Relaxed structures: C2/c LiTa3O8(110) on Fm-3m NaBr(110)

2 cells of LiTa3O8(110) on 3 of NaBr(110), with [1-10] along [1-1-2]; the film is strained by +1.5% and −2.8% in the plane and +0.6% along its normal. The learned potential PET-MAD placed the film on the substrate, for up to three pairs of terminations. DFT then relaxed up to 6 Å on each side of the interface, with the rest of the substrate held and the rest of the film rigid, and the same atoms of each slab alone.

The interface (27 Br, 12 Li, 27 Na, 96 O and 36 Ta atoms), relaxed in r2SCAN+rVV10:
198
Lattice="4.165 5.8901 0 -8.3299 5.8901 0 0 0 56" pbc="T T F"
Br -4.158 2.943 7.351
Br 0.007 2.943 7.351
Br -4.158 8.834 7.351
Na -4.169 5.89 7.58
Na -0.004 5.89 7.58
Na 4.161 5.89 7.58
Na -2.075 2.946 9.383
Na -6.24 8.836 9.383
Na -2.075 8.836 9.383
Br -6.249 5.889 9.512
Br -2.084 5.889 9.512
Br 2.081 5.889 9.512
Br -4.164 2.944 11.544
Br 0.001 2.944 11.544
Br -4.164 8.834 11.544
Na -4.168 5.889 11.596
Na -0.003 5.889 11.596
Na 4.162 5.889 11.596
Na -2.083 2.945 13.648
Na 2.082 2.945 13.648
Br -6.247 5.89 13.648
Br -2.083 5.89 13.648
Br 2.083 5.89 13.648
Na -2.083 8.835 13.648
Na 0 0 15.73
Br -4.165 2.945 15.73
Br 0 2.945 15.73
Na -4.165 5.89 15.73
Na 0 5.89 15.73
Br -4.165 8.835 15.73
Na -2.083 2.945 17.813
Na 2.082 2.945 17.813
Br -6.247 5.89 17.813
Br -2.083 5.89 17.813
Br 2.083 5.89 17.813
Na -2.083 8.835 17.813
Br -0.017 8.843 19.82
Br 0.018 2.964 19.937
Na -0.002 5.919 19.94
Na 4.138 5.876 19.852
Br -4.139 8.806 19.882
Na -4.152 5.87 19.953
Na -2.118 2.942 21.838
Br -6.424 5.962 21.929
Na -6.137 8.827 21.932
Br 2.139 5.827 22.038
Na -2.13 8.853 22.038
Br -1.949 5.88 22.117
Br -4.089 3.101 23.711
Na -4.372 5.815 23.86
Br -4.244 8.647 24.094
Na 0.399 6.348 24.267
Na 4.097 5.821 24.432
O -1.798 1.341 25.338
O -5.986 5.15 25.314
Br 0.715 3.217 25.89
Li -4.547 8.78 26.618
O -0.028 7.792 26.709
O -4.233 10.845 26.731
Ta -2.311 1.788 26.964
Ta -6.497 4.87 26.966
O -2.614 8.751 27.256
O -2.198 3.741 27.406
Li -0.232 4.864 27.586
O 1.53 5.786 27.55
O -6.29 6.7 27.563
O -4.809 4.261 28.037
O -1.665 6.186 28.142
O -0.641 1.331 28.174
Ta -1.184 8.036 28.251
O -5.655 9.192 28.312
Ta 1.116 2.148 28.504
Ta 3.063 5.146 28.46
Ta -3.09 4.955 28.594
O 0.092 3.747 29.219
O -4.041 6.561 29.249
O 0.7 7.807 29.215
O -3.383 10.771 29.224
O -1.879 8.523 30.012
O 2.304 5.542 30.177
O -6.691 7.406 30.221
O -2.519 4.361 30.253
Ta -4.734 7.085 30.948
Ta 1.353 7.107 30.876
Ta -2.785 10.009 30.888
Ta -0.545 4.154 30.987
O -0.303 6.008 31.037
O -4.436 8.93 31.031
O -1.047 2.082 31.129
O -5.199 5.001 31.135
O 0.903 3.492 31.947
O -3.262 6.437 31.947
O 0.385 8.488 31.862
O -3.78 11.433 31.862
Li 2.693 4.418 32.211
Li -1.472 7.363 32.211
Ta 0.655 1.519 32.257
Ta -3.51 4.464 32.257
O -1.687 4.222 32.67
O -5.852 7.167 32.67
O 1.752 6.259 32.767
O -2.413 9.204 32.767
O -0.071 1.712 33.96
O -4.236 4.657 33.96
O -0.798 6.691 34.057
O -4.963 9.636 34.057
Li -1.015 3.556 34.521
Li -5.18 6.501 34.521
Ta 1.025 6.45 34.471
Ta -3.14 9.395 34.471
O 0.778 4.476 34.779
O -3.386 7.421 34.779
O -2.87 2.426 34.865
O -7.035 5.371 34.865
O 2.718 5.903 35.585
O -1.447 8.848 35.585
O -2.212 4.903 35.669
O -6.377 7.848 35.669
Ta 0.289 0.892 35.797
Ta -3.876 3.837 35.797
Ta 2.256 3.805 35.766
Ta -1.909 6.75 35.766
O 0.026 6.505 36.5
O -4.139 9.45 36.5
O -0.627 2.46 36.566
O -4.792 5.405 36.566
O -3.285 3.183 37.544
O 1.538 4.284 37.478
O -7.45 6.128 37.544
O -2.627 7.229 37.478
Ta 0.621 5.851 38.245
Ta -3.544 8.796 38.245
Ta -1.349 2.939 38.277
Ta -5.514 5.885 38.277
O -1.044 4.784 38.375
O -5.209 7.729 38.375
O 2.355 6.731 38.458
O -1.81 9.676 38.458
O -0.387 7.262 39.177
O -4.552 10.207 39.177
O 0.13 2.266 39.262
O -4.035 5.211 39.262
Li 1.92 3.192 39.526
Li -2.245 6.137 39.526
Ta -0.118 0.293 39.572
Ta -4.283 3.238 39.572
O -2.46 2.996 39.986
O -6.625 5.941 39.986
O 0.979 5.033 40.082
O -3.186 7.978 40.082
O 3.321 6.376 41.275
O -0.844 9.321 41.275
O -1.571 5.465 41.372
O -5.736 8.411 41.372
Li -1.787 2.33 41.836
Ta 0.252 5.224 41.786
Li -5.952 5.275 41.836
Ta -3.913 8.169 41.786
O 0.006 3.25 42.094
O -4.159 6.195 42.094
O 0.522 7.091 42.18
O -3.643 10.036 42.18
O 1.931 4.662 42.941
O -2.234 7.607 42.941
O -2.957 3.677 43.001
O -7.122 6.622 43.001
Ta 1.453 2.578 43.054
Ta -2.712 5.523 43.054
Ta 3.702 5.54 43.204
Ta -0.463 8.485 43.204
O -0.735 5.291 43.764
O -4.9 8.236 43.764
O -1.351 1.154 44.008
O -5.516 4.099 44.008
O 0.827 2.993 44.848
O -3.338 5.938 44.848
O 0.233 7.746 44.821
O -3.932 10.691 44.821
Ta -0.126 4.686 45.406
Ta -4.291 7.631 45.406
Ta -2.079 1.603 45.801
Ta -6.244 4.548 45.801
O -1.55 3.436 45.879
O 1.594 5.35 45.924
O -5.715 6.381 45.879
O -2.571 8.295 45.924
Li 1.202 1.747 46.445
Li -2.963 4.692 46.445
O -1.084 5.845 46.555
O -5.249 8.79 46.555
O -0.579 0.903 46.713
O -4.744 3.848 46.713
Ta 3.249 4.814 47.126
Ta -0.916 7.76 47.126
O 0.981 7.595 47.346
O -3.184 10.54 47.346
O 2.519 4.758 48.68
O -1.646 7.703 48.68

The strained slab of C2/c LiTa3O8(110) alone (12 Li, 96 O and 36 Ta atoms), relaxed in r2SCAN+rVV10:
144
Lattice="4.165 5.8901 0 -8.3299 5.8901 0 0 0 38.4" pbc="T T F"
O -1.624 1.927 7.538
O -5.791 4.874 7.537
O -0.067 7.987 8.88
O -4.232 10.932 8.88
Ta -2.338 1.912 9.096
Ta -6.503 4.857 9.095
O 1.499 5.828 9.533
O -2.666 8.773 9.532
O -2.148 3.832 9.659
O -6.313 6.778 9.659
Li -0.281 4.99 9.756
Li -4.447 7.934 9.755
O -0.665 1.387 10.297
O -4.83 4.332 10.296
Ta 3.005 5.137 10.445
O -1.675 6.247 10.357
Ta -1.16 8.082 10.444
O -5.84 9.192 10.358
Ta 1.06 2.053 10.802
Ta -3.105 4.997 10.801
O 0.101 3.741 11.38
O -4.064 6.686 11.38
O 0.688 7.829 11.41
O -3.476 10.774 11.41
O 2.279 5.592 12.227
O -1.886 8.537 12.227
O -2.514 4.397 12.45
O -6.679 7.342 12.45
Ta 1.371 7.083 13.039
Ta -2.794 10.028 13.039
Ta -0.539 4.151 13.167
O -0.294 6.002 13.223
Ta -4.703 7.096 13.167
O -4.459 8.947 13.223
O -1.021 2.08 13.294
O -5.186 5.025 13.294
O 0.397 8.488 14.047
O -3.768 11.433 14.047
O 0.914 3.493 14.132
O -3.251 6.438 14.132
Ta 0.666 1.52 14.442
Li 2.704 4.418 14.396
Ta -3.499 4.465 14.442
Li -1.461 7.363 14.396
O -1.676 4.223 14.856
O -5.841 7.168 14.856
O 1.763 6.259 14.953
O -2.402 9.204 14.953
O -0.06 1.712 16.145
O -4.225 4.657 16.145
O -0.787 6.692 16.242
O -4.952 9.637 16.242
Li -1.003 3.557 16.706
Li -5.168 6.502 16.706
Ta 1.036 6.451 16.656
Ta -3.129 9.396 16.656
O 0.79 4.476 16.964
O -3.375 7.421 16.964
O -2.859 2.427 17.05
O -7.024 5.372 17.05
O 2.729 5.903 17.77
O -1.436 8.848 17.77
O -2.201 4.903 17.854
O -6.366 7.848 17.854
Ta 0.3 0.893 17.982
Ta -3.865 3.838 17.982
Ta 2.267 3.806 17.951
Ta -1.898 6.751 17.951
O 0.038 6.505 18.685
O -4.127 9.45 18.685
O -0.616 2.461 18.751
O -4.781 5.406 18.751
O -3.274 3.184 19.729
O 1.549 4.285 19.663
O -7.439 6.129 19.729
O -2.616 7.23 19.663
Ta 0.632 5.852 20.43
Ta -3.533 8.797 20.43
Ta -1.338 2.94 20.462
Ta -5.503 5.885 20.462
O -1.032 4.784 20.56
O 2.367 6.732 20.643
O -5.197 7.729 20.56
O -1.798 9.677 20.643
O 0.142 2.267 21.447
O -4.023 5.212 21.447
O -0.376 7.262 21.362
O -4.541 10.207 21.362
Li 1.932 3.193 21.711
Li -2.233 6.138 21.711
Ta -0.106 0.294 21.757
Ta -4.271 3.239 21.757
O -2.449 2.997 22.171
O -6.614 5.942 22.171
O 0.99 5.034 22.268
O -3.175 7.979 22.268
O 3.332 6.377 23.46
O -0.833 9.322 23.46
O -1.56 5.466 23.557
O -5.724 8.411 23.557
Li -1.776 2.331 24.021
Ta 0.263 5.225 23.971
Li -5.941 5.276 24.021
Ta -3.902 8.17 23.971
O 0.017 3.251 24.279
O -4.148 6.196 24.279
O 0.533 7.091 24.365
O -3.632 10.036 24.365
O 1.942 4.662 25.126
O -2.223 7.608 25.126
Ta 1.464 2.578 25.239
O -2.946 3.678 25.186
Ta -2.701 5.523 25.239
O -7.111 6.623 25.186
Ta 3.713 5.54 25.389
Ta -0.452 8.485 25.389
O -0.724 5.291 25.949
O -4.889 8.236 25.949
O -1.34 1.155 26.193
O -5.505 4.099 26.193
O 0.839 2.994 27.034
O -3.326 5.939 27.034
O 0.245 7.746 27.006
O -3.92 10.691 27.006
Ta -0.115 4.686 27.591
Ta -4.279 7.632 27.591
Ta -2.068 1.604 27.986
Ta -6.233 4.549 27.986
O -1.539 3.437 28.065
O 1.605 5.351 28.109
O -5.704 6.382 28.065
O -2.559 8.296 28.109
Li 1.213 1.748 28.63
Li -2.952 4.693 28.63
O -1.073 5.846 28.74
O -5.238 8.791 28.74
O -0.568 0.904 28.898
O -4.733 3.849 28.898
Ta 3.26 4.815 29.311
Ta -0.905 7.76 29.311
O 0.992 7.596 29.532
O -3.173 10.541 29.532
O 2.531 4.759 30.865
O -1.634 7.704 30.865

The interface (27 Br, 12 Li, 27 Na, 96 O and 36 Ta atoms), relaxed in r2SCAN+rVV10:
198
Lattice="4.165 5.8901 0 -8.3299 5.8901 0 0 0 56" pbc="T T F"
Br -4.158 2.943 7.27
Br 0.007 2.943 7.27
Br -4.158 8.834 7.27
Na -4.169 5.89 7.499
Na -0.004 5.89 7.499
Na 4.161 5.89 7.499
Na -2.075 2.946 9.302
Na -6.24 8.836 9.302
Na -2.075 8.836 9.302
Br -6.249 5.889 9.431
Br -2.084 5.889 9.431
Br 2.081 5.889 9.431
Br -4.164 2.944 11.463
Br 0.001 2.944 11.463
Na -4.168 5.889 11.514
Na -0.003 5.889 11.514
Na 4.162 5.889 11.514
Br -4.164 8.834 11.463
Na -2.083 2.945 13.567
Na 2.082 2.945 13.567
Br -6.247 5.89 13.567
Br -2.083 5.89 13.567
Br 2.083 5.89 13.567
Na -2.083 8.835 13.567
Na 0 0 15.649
Br -4.165 2.945 15.649
Br 0 2.945 15.649
Na -4.165 5.89 15.649
Na 0 5.89 15.649
Br -4.165 8.835 15.649
Na -2.083 2.945 17.732
Na 2.082 2.945 17.732
Br -6.247 5.89 17.732
Br -2.083 5.89 17.732
Br 2.083 5.89 17.732
Na -2.083 8.835 17.732
Br -4.156 2.948 19.796
Br 0.035 2.962 19.84
Na -0.004 5.909 19.825
Br -4.196 8.809 19.787
Na -4.169 11.773 19.76
Na -4.189 5.872 19.879
Na -2.168 8.814 21.821
Na -1.967 2.983 21.9
Br -6.437 5.882 21.937
Br -2.07 5.867 21.938
Br 2.191 5.897 21.892
Na -6.216 8.82 21.951
Br -4.135 2.984 23.697
Na 0.114 6.088 23.78
Br -4.17 8.446 23.953
Na -0.151 0.297 24.223
Na -4.753 5.667 24.185
Br 0.224 3.228 24.305
Li -1.878 8.435 25.263
O 1.885 6.643 25.398
O -6.342 4.52 25.517
Li 1.878 4.559 25.679
O -0.675 7.332 26.646
O -4.851 10.374 26.759
Ta 1.192 7.106 26.992
Ta -2.965 10.279 27.109
O -3.113 8.278 27.234
O 0.97 5.187 27.432
O -2.841 3.132 27.453
O -7.072 6.274 27.523
O -2.378 5.716 28.144
O 2.844 6.718 28.224
O -1.257 9.657 28.171
O 1.863 2.773 28.334
Ta -1.797 7.492 28.311
Ta 2.42 4.542 28.477
Ta -3.651 4.391 28.62
Ta 0.412 1.58 28.716
O 0.08 7.197 29.21
O -0.573 3.17 29.325
O -4.693 5.984 29.339
O -4.022 10.199 29.252
O -2.528 7.966 30.044
O 1.656 4.995 30.181
O -3.145 3.797 30.314
O -7.332 6.767 30.331
Ta 0.715 6.534 30.923
Ta -5.348 6.495 31.011
Ta -3.434 9.436 30.961
Ta -1.188 3.596 31.061
O -0.939 5.454 31.111
O -5.082 8.362 31.079
O -1.686 1.495 31.196
O -5.847 4.417 31.221
O -0.252 7.905 31.931
O -4.417 10.85 31.931
O 0.265 2.909 32.016
O -3.9 5.854 32.016
Ta 0.017 0.936 32.326
Li 2.055 3.835 32.28
Ta -4.148 3.881 32.326
Li -2.11 6.78 32.28
O -2.325 3.639 32.74
O -6.49 6.584 32.74
O 1.114 5.676 32.837
O -3.051 8.621 32.837
O -0.709 1.129 34.029
O -4.874 4.074 34.029
O -1.436 6.108 34.127
O -5.601 9.053 34.127
Ta 0.387 5.867 34.54
Ta -3.778 8.812 34.54
Li -1.652 2.973 34.59
Li -5.817 5.918 34.59
O 0.141 3.893 34.848
O -4.024 6.838 34.848
O 0.657 7.733 34.934
O -3.508 10.678 34.934
O -2.85 4.32 35.738
O 2.08 5.32 35.654
O -7.015 7.265 35.738
O -2.085 8.265 35.654
Ta 1.618 3.222 35.836
Ta -2.547 6.167 35.836
Ta -0.349 0.309 35.866
Ta -4.514 3.254 35.866
O -1.265 1.877 36.635
O -5.43 4.822 36.635
O -0.612 5.922 36.57
O -4.777 8.867 36.57
O 0.9 3.701 37.547
O -3.265 6.646 37.547
O 0.242 8.491 37.613
O -3.923 11.436 37.613
Ta -1.987 2.357 38.347
Ta -6.152 5.301 38.347
Ta -0.017 5.268 38.315
Ta -4.182 8.213 38.315
O -1.682 4.201 38.444
O -5.847 7.146 38.444
O 1.717 6.148 38.528
O -2.447 9.093 38.528
O -1.025 6.679 39.246
O -5.19 9.624 39.246
O -0.507 1.683 39.331
O -4.672 4.628 39.331
Li 1.282 2.609 39.596
Li -2.882 5.554 39.596
Ta 3.409 5.6 39.641
Ta -0.756 8.545 39.641
O -3.098 2.413 40.055
O -7.263 5.358 40.055
O 0.341 4.45 40.152
O -3.824 7.395 40.152
O 2.683 5.793 41.344
O -1.482 8.738 41.344
O -2.209 4.882 41.441
O -6.374 7.827 41.441
Li -2.425 1.747 41.906
Ta -0.386 4.641 41.855
Li -6.59 4.692 41.906
Ta -4.551 7.586 41.855
O -0.632 2.667 42.163
O -4.797 5.612 42.163
O -0.116 6.508 42.249
O -4.281 9.453 42.249
O 1.309 4.094 42.979
O -2.856 7.039 42.979
Ta 0.811 1.985 43.137
O -3.608 3.075 43.075
Ta -3.354 4.93 43.137
O -7.773 6.02 43.075
Ta 3.066 4.938 43.251
Ta -1.099 7.883 43.251
O -1.382 4.718 43.845
O -5.547 7.664 43.845
O 2.171 6.461 44.084
O -1.994 9.406 44.084
O 0.181 2.466 44.844
O -3.984 5.411 44.844
O -0.457 7.183 44.95
O -4.622 10.128 44.95
Ta -0.819 4.065 45.496
Ta -4.984 7.01 45.496
Ta 1.419 6.925 45.802
Ta -2.746 9.87 45.802
O -2.182 2.805 45.944
O -6.347 5.75 45.944
O 0.927 4.737 45.98
O -3.238 7.683 45.98
O -1.66 5.265 46.7
O -5.825 8.21 46.7
O 2.76 6.199 46.912
O -1.405 9.144 46.912
Ta 2.584 4.212 47.15
Ta -1.581 7.157 47.15
O 0.307 7.024 47.477
O -3.858 9.969 47.477
Li 1.468 6.21 48.66
Li -2.697 9.155 48.66
O 1.856 4.393 48.754
O -2.309 7.338 48.754

The strained slab of C2/c LiTa3O8(110) alone (12 Li, 96 O and 36 Ta atoms), relaxed in r2SCAN+rVV10:
144
Lattice="4.165 5.8901 0 -8.3299 5.8901 0 0 0 38.4" pbc="T T F"
O 1.952 7.07 7.542
O -2.213 10.014 7.543
Li 2.315 5.232 7.612
Li -1.852 8.176 7.613
O -0.66 7.385 8.808
O -4.825 10.33 8.808
Ta 1.222 7.248 9.147
Ta -2.943 10.194 9.147
O 1.047 5.26 9.389
O -3.118 8.205 9.389
O -2.852 3.249 9.591
O -7.016 6.194 9.591
O 2.887 6.72 10.311
O -1.278 9.665 10.311
O 1.838 2.773 10.355
O -2.327 5.718 10.355
Ta 2.397 4.545 10.495
Ta -1.768 7.49 10.495
Ta 0.472 1.515 10.784
Ta -3.693 4.46 10.784
O 0.109 7.222 11.341
O -4.056 10.167 11.341
O -0.536 3.104 11.445
O -4.701 6.05 11.445
O 1.646 5.008 12.209
O -2.519 7.953 12.209
O -3.147 3.804 12.435
O -7.312 6.749 12.435
Ta -1.178 3.571 13.15
Ta -5.343 6.516 13.15
Ta 0.727 6.511 13.051
Ta -3.438 9.457 13.051
O -0.923 5.432 13.209
O -5.088 8.377 13.209
O -1.677 1.48 13.319
O -5.843 4.425 13.319
O -0.245 7.902 14.042
O -4.41 10.847 14.042
O 0.273 2.906 14.127
O -3.892 5.851 14.127
Ta 0.025 0.933 14.437
Li 2.063 3.832 14.391
Ta -4.14 3.878 14.437
Li -2.102 6.777 14.391
O -2.318 3.636 14.851
O 1.121 5.673 14.948
O -6.483 6.581 14.851
O -3.043 8.618 14.948
O -0.702 1.126 16.14
O -4.867 4.071 16.14
O -1.428 6.105 16.237
O -5.593 9.05 16.237
Li -1.645 2.97 16.701
Li -5.81 5.915 16.701
Ta 0.394 5.864 16.651
Ta -3.771 8.809 16.651
O 0.148 3.89 16.959
O -4.017 6.835 16.959
O 0.664 7.73 17.045
O -3.501 10.675 17.045
O -2.842 4.317 17.849
O 2.087 5.317 17.765
O -7.007 7.262 17.849
O -2.078 8.262 17.765
Ta 1.625 3.219 17.946
Ta -2.539 6.164 17.946
Ta -0.341 0.306 17.977
Ta -4.506 3.251 17.977
O -1.258 1.874 18.746
O -5.422 4.819 18.746
O -0.604 5.919 18.68
O -4.769 8.864 18.68
O 0.907 3.698 19.658
O -3.258 6.643 19.658
O 0.249 8.488 19.724
O -3.916 11.433 19.724
Ta -0.009 5.265 20.425
Ta -4.174 8.21 20.425
Ta -1.98 2.353 20.457
Ta -6.144 5.298 20.457
O -1.674 4.198 20.555
O 1.725 6.145 20.639
O -5.839 7.143 20.555
O -2.44 9.09 20.639
O -0.5 1.68 21.442
O -4.665 4.625 21.442
O -1.018 6.676 21.357
O -5.182 9.621 21.357
Li 1.29 2.606 21.706
Li -2.875 5.551 21.706
Ta 3.417 5.598 21.752
Ta -0.748 8.543 21.752
O -3.09 2.41 22.166
O -7.255 5.355 22.166
O 0.349 4.447 22.263
O -3.816 7.392 22.263
O 2.691 5.79 23.455
O -1.474 8.735 23.455
O -2.201 4.879 23.552
O -6.366 7.824 23.552
Li -2.418 1.744 24.016
Ta -0.378 4.638 23.966
Li -6.582 4.689 24.016
Ta -4.543 7.583 23.966
O -0.624 2.664 24.274
O -4.789 5.609 24.274
O -0.108 6.505 24.36
O -4.273 9.45 24.36
O 1.317 4.091 25.09
O -2.848 7.036 25.09
Ta 0.819 1.982 25.248
O -3.6 3.072 25.186
Ta -3.346 4.927 25.248
O -7.765 6.017 25.186
Ta 3.074 4.935 25.362
Ta -1.091 7.88 25.362
O -1.375 4.715 25.956
O -5.54 7.661 25.956
O 2.178 6.458 26.195
O -1.987 9.403 26.195
O 0.188 2.463 26.955
O -3.977 5.408 26.955
O -0.449 7.18 27.061
O -4.614 10.125 27.061
Ta -0.812 4.062 27.607
Ta -4.977 7.007 27.607
Ta 1.427 6.922 27.913
Ta -2.738 9.867 27.913
O -2.174 2.802 28.055
O 0.935 4.734 28.091
O -6.339 5.747 28.055
O -3.23 7.679 28.091
O -1.652 5.262 28.811
O -5.817 8.207 28.811
O 2.768 6.196 29.023
O -1.397 9.141 29.023
Ta 2.591 4.209 29.26
Ta -1.573 7.154 29.26
O 0.314 7.021 29.588
O -3.851 9.966 29.588
Li 1.476 6.207 30.771
Li -2.689 9.152 30.771
O 1.864 4.39 30.865
O -2.301 7.335 30.865
